Relaxed crystal structures

TaNiB (Pnma), relaxed in PBE:
{"group": "Pnma", "cell": {"a": 5.865, "b": 3.323, "c": 6.801}, "sites": [["Ta", "4c", 0.0295, 0.25, 0.6785], ["Ni", "4c", 0.1418, 0.25, 0.0567], ["B", "4c", 0.7604, 0.25, 0.1251]]}

Ta6Ni5B4 (Immm), relaxed in PBE:
{"group": "Immm", "cell": {"a": 3.275, "b": 35.705, "c": 3.114}, "sites": [["Ni", "2a", 0, 0, 0], ["Ta", "4g", 0, 0.4583, 0], ["Ni", "4g", 0, 0.0769, 0], ["Ni", "4g", 0, 0.3873, 0], ["Ta", "4g", 0, 0.152, 0], ["B", "4g", 0, 0.3248, 0], ["B", "4h", 0, 0.2976, 0.5], ["Ta", "4h", 0, 0.2239, 0.5]]}

Ta6Ni5B4 (Imm2), relaxed in PBE:
{"group": "Imm2", "cell": {"a": 3.274, "b": 3.116, "c": 35.68}, "sites": [["Ta", "2a", 0, 0, 0], ["Ni", "2a", 0, 0, 0.5436], ["Ta", "2a", 0, 0, 0.0837], ["Ni", "2a", 0, 0, 0.6191], ["Ni", "2a", 0, 0, 0.1563], ["Ta", "2a", 0, 0, 0.6931], ["Ni", "2a", 0, 0, 0.2298], ["Ni", "2a", 0, 0, 0.7655], ["Ta", "2a", 0, 0, 0.3044], ["B", "2a", 0, 0, 0.8278], ["B", "2b", 0, 0.5, 0.855], ["Ta", "2b", 0, 0.5, 0.3765], ["Ta", "2b", 0, 0.5, 0.9287], ["B", "2b", 0, 0.5, 0.4504], ["B", "2a", 0, 0, 0.4782]]}
